Relaxed structures from a DFT study of these cases:
- Br in place of one Si atom in the top plane of the Si-terminated C54-TiSi2(111) surface; axes a < b < c
- Br in place of one Si atom 0.6 Å below the Si-terminated C54-TiSi2(111) surface; axes a < b < c
- Br in place of one Si atom 3.1 Å below the Si-terminated C54-TiSi2(111) surface; axes a < b < c
- Br in place of one Si atom 4.4 Å below the Si-terminated C54-TiSi2(111) surface; axes a < b < c

They can include metastable forms, forms that only their symmetry keeps from distorting, and reference structures, such as a clean host or a free molecule. Many lattices were held, and may come from another functional. Learned potentials proposed many of the starting structures, and made any amorphous part.

A slab (1 Br, 35 Si and 18 Ti atoms), relaxed in rev-vdW-DF2 with the first 15 atoms held:
54
Lattice="7.6399 0 0 -3.5942 8.9087 0 0 0 24.4" pbc="T T F"
Si 1.923 2.756 5.5
Si -1.822 5.725 5.5
Si 2.073 8.695 5.5
Si 4.988 2.775 6.434
Si 1.243 5.744 6.434
Si -2.502 8.714 6.434
Ti 3.425 0.784 6.756
Ti -0.319 3.754 6.756
Ti 3.576 6.724 6.756
Ti 6.49 0.804 7.689
Ti 2.746 3.773 7.689
Ti -0.999 6.743 7.689
Si 1.183 1.783 8.011
Si 5.079 4.752 8.011
Si 1.334 7.722 8.011
Si 4.259 1.824 8.93
Si 0.513 4.8 8.928
Si 4.408 7.767 8.928
Si -1.105 2.859 9.213
Si 2.792 5.831 9.21
Si -0.956 8.795 9.216
Si 1.948 2.853 10.14
Si 2.098 8.798 10.14
Si -1.807 5.839 10.154
Ti 0.39 0.866 10.5
Ti 4.285 3.832 10.507
Ti 0.536 6.804 10.502
Ti 3.436 0.9 11.415
Ti -0.311 3.885 11.417
Ti 3.584 6.851 11.427
Si 5.789 1.837 11.721
Si 2.038 4.809 11.715
Si -1.707 7.807 11.734
Si 1.225 1.907 12.704
Si 5.143 4.877 12.716
Si 1.391 7.861 12.689
Si 3.503 2.937 12.969
Si -0.229 5.912 12.991
Si 3.677 8.876 12.997
Si 2.85 5.92 13.741
Si -1.03 2.969 13.755
Si -0.873 8.879 13.838
Ti 5.049 0.997 14.268
Ti 1.279 3.95 14.338
Ti -2.482 6.891 14.406
Ti 0.501 0.916 15.181
Ti 4.353 3.94 15.151
Ti 0.49 6.977 15.173
Si 2.816 1.986 15.304
Si -0.95 4.916 15.435
Si 2.815 8.008 15.452
Si 6.46 2.581 16.098
Si 2.695 5.69 16.089
Br -1.54 7.966 16.758

A slab (1 Br, 35 Si and 18 Ti atoms), relaxed in rev-vdW-DF2 with the first 15 atoms held:
54
Lattice="7.6399 0 0 -3.5942 8.9087 0 0 0 24.4" pbc="T T F"
Si 1.923 2.756 5.5
Si -1.822 5.725 5.5
Si 2.073 8.695 5.5
Si 4.988 2.775 6.434
Si 1.243 5.744 6.434
Si -2.502 8.714 6.434
Ti 3.425 0.784 6.756
Ti -0.319 3.754 6.756
Ti 3.576 6.724 6.756
Ti 6.49 0.804 7.689
Ti 2.746 3.773 7.689
Ti -0.999 6.743 7.689
Si 1.183 1.783 8.011
Si 5.079 4.752 8.011
Si 1.334 7.722 8.011
Si 4.257 1.818 8.93
Si 0.511 4.804 8.926
Si 4.411 7.767 8.93
Si -1.111 2.862 9.205
Si 2.79 5.829 9.212
Si -0.955 8.794 9.228
Si 1.948 2.845 10.14
Si -1.815 5.854 10.149
Si 2.102 8.794 10.139
Ti 0.392 0.866 10.504
Ti 4.275 3.826 10.494
Ti 0.535 6.808 10.505
Ti 3.438 0.886 11.446
Ti -0.31 3.885 11.402
Ti 3.59 6.856 11.422
Si 5.786 1.837 11.708
Si 2.042 4.806 11.7
Si -1.705 7.816 11.799
Si 1.233 1.901 12.706
Si 5.125 4.873 12.669
Si 1.389 7.866 12.703
Si 3.513 2.946 12.947
Si -0.256 5.896 12.988
Si 3.677 8.884 12.996
Si -1.038 2.98 13.7
Si 2.797 5.927 13.712
Si -0.886 8.85 14.033
Ti 5.076 1.011 14.305
Ti 1.273 3.946 14.343
Ti -2.519 6.856 14.3
Ti 4.36 3.978 15.096
Ti 0.638 6.94 15.104
Ti 0.482 1.022 15.205
Si 2.839 2.005 15.39
Si -0.987 5.116 15.513
Si 2.931 8.04 15.473
Si 6.49 2.76 16.043
Si 2.756 5.691 16.057
Br 1.914 0.861 17.416

A slab (1 Br, 35 Si and 18 Ti atoms), relaxed in rev-vdW-DF2 with the first 15 atoms held:
54
Lattice="7.6399 0 0 -3.5942 8.9087 0 0 0 24.4" pbc="T T F"
Si 1.923 2.756 5.5
Si -1.822 5.725 5.5
Si 2.073 8.695 5.5
Si 4.988 2.775 6.434
Si 1.243 5.744 6.434
Si -2.502 8.714 6.434
Ti 3.425 0.784 6.756
Ti -0.319 3.754 6.756
Ti 3.576 6.724 6.756
Ti 6.49 0.804 7.689
Ti 2.746 3.773 7.689
Ti -0.999 6.743 7.689
Si 1.183 1.783 8.011
Si 5.079 4.752 8.011
Si 1.334 7.722 8.011
Si 4.261 1.825 8.925
Si 0.513 4.802 8.932
Si 4.41 7.767 8.927
Si -1.1 2.856 9.213
Si 2.79 5.831 9.213
Si -0.953 8.798 9.212
Si 1.939 2.854 10.141
Si -1.792 5.831 10.141
Si 2.096 8.798 10.137
Ti 0.381 0.855 10.516
Ti 4.279 3.835 10.497
Ti 0.545 6.812 10.518
Ti 3.439 0.907 11.412
Ti -0.307 3.88 11.422
Ti 3.593 6.845 11.418
Si 5.775 1.845 11.697
Si 2.039 4.82 11.742
Si -1.707 7.786 11.734
Si 1.218 1.905 12.688
Si 5.123 4.897 12.685
Si 1.401 7.874 12.726
Si 3.488 2.943 12.974
Si -0.215 5.912 13.023
Si 3.664 8.851 13.039
Si -1.07 2.928 13.723
Si 2.821 5.944 13.765
Si -0.868 8.9 13.757
Ti 5.011 1.022 14.331
Ti 1.258 3.91 14.318
Ti -2.462 6.909 14.286
Ti 4.41 3.99 15.11
Ti 0.436 1.023 15.157
Ti 0.756 7.022 15.189
Si 2.775 2.079 15.473
Si -0.939 5.227 15.475
Si 2.719 5.575 16.044
Si -0.945 2.972 16.095
Si -1.121 8.595 16.093
Br 2.41 8.798 16.458

A slab (1 Br, 35 Si and 18 Ti atoms), relaxed in rev-vdW-DF2 with the first 15 atoms held:
54
Lattice="7.6399 0 0 -3.5942 8.9087 0 0 0 24.4" pbc="T T F"
Si 1.923 2.756 5.5
Si -1.822 5.725 5.5
Si 2.073 8.695 5.5
Si 4.988 2.775 6.434
Si 1.243 5.744 6.434
Si -2.502 8.714 6.434
Ti 3.425 0.784 6.756
Ti -0.319 3.754 6.756
Ti 3.576 6.724 6.756
Ti 6.49 0.804 7.689
Ti 2.746 3.773 7.689
Ti -0.999 6.743 7.689
Si 1.183 1.783 8.011
Si 5.079 4.752 8.011
Si 1.334 7.722 8.011
Si 4.269 1.836 8.923
Si 0.523 4.795 8.922
Si 4.415 7.781 8.939
Si -1.095 2.863 9.199
Si 2.8 5.843 9.209
Si -0.945 8.802 9.216
Si 1.951 2.853 10.121
Si -1.785 5.809 10.128
Si 2.076 8.815 10.126
Ti 4.276 3.856 10.506
Ti 0.544 6.787 10.497
Ti 0.391 0.861 10.561
Ti 3.439 0.907 11.436
Ti -0.308 3.86 11.425
Ti 3.591 6.845 11.439
Si 5.715 1.935 11.656
Si 2.026 4.809 11.709
Si -1.62 7.719 11.701
Si 1.39 2.099 12.685
Si 5.113 4.898 12.705
Si 1.141 7.749 12.731
Si 3.595 2.945 13.021
Br 3.621 8.892 12.985
Si -0.271 5.802 13.073
Si 2.651 0.04 13.786
Si -1.07 2.989 13.773
Si 2.803 5.898 13.765
Ti 5.008 0.952 14.331
Ti 1.285 3.96 14.432
Ti -2.499 6.892 14.355
Ti 0.489 1.018 15.113
Ti 4.403 3.985 15.167
Ti 0.644 6.982 15.161
Si 2.813 2.088 15.514
Si -0.954 5.11 15.576
Si 2.91 8.11 15.812
Si -1.061 2.746 16.133
Si 2.844 5.741 16.116
Si -1.004 8.648 16.141

A slab (1 Br, 35 Si and 18 Ti atoms), relaxed in rev-vdW-DF2 with the first 15 atoms held:
54
Lattice="7.6399 0 0 -3.5942 8.9087 0 0 0 24.4" pbc="T T F"
Si 1.923 2.756 5.5
Si -1.822 5.725 5.5
Si 2.073 8.695 5.5
Si 4.988 2.775 6.434
Si 1.243 5.744 6.434
Si -2.502 8.714 6.434
Ti 3.425 0.784 6.756
Ti -0.319 3.754 6.756
Ti 3.576 6.724 6.756
Ti 6.49 0.804 7.689
Ti 2.746 3.773 7.689
Ti -0.999 6.743 7.689
Si 1.183 1.783 8.011
Si 5.079 4.752 8.011
Si 1.334 7.722 8.011
Si 4.318 1.834 8.929
Si 0.517 4.808 8.905
Si 4.443 7.798 8.922
Si 2.828 5.901 9.12
Si -1.066 2.866 9.228
Si -0.915 8.797 9.226
Si 2.017 2.7 10.017
Si -1.794 5.841 10.159
Si 2.099 8.805 10.164
Ti 0.398 0.853 10.55
Ti 4.284 3.845 10.551
Ti 0.573 6.783 10.554
Ti 3.451 0.935 11.437
Ti -0.3 3.91 11.446
Ti 3.593 6.866 11.439
Si 5.815 1.845 11.761
Br 2.078 4.8 11.757
Si -1.689 7.795 11.755
Si 1.272 1.88 12.77
Si 5.145 4.89 12.78
Si 1.417 7.875 12.765
Si 3.678 8.897 13.05
Si 3.613 2.833 13.133
Si -0.311 5.977 13.056
Si 2.737 0.04 13.784
Si -1.022 2.987 13.796
Si 2.936 6.1 14.03
Ti 1.324 3.971 14.349
Ti 5.078 0.978 14.433
Ti -2.374 6.968 14.441
Ti 0.526 1.05 15.193
Ti 4.386 4.059 15.203
Ti 0.688 6.968 15.188
Si 2.828 2.166 15.621
Si -0.891 5.08 15.576
Si 3.016 8.031 15.616
Si -0.874 8.731 16.14
Si 6.528 2.749 16.158
Si 2.741 5.661 16.357
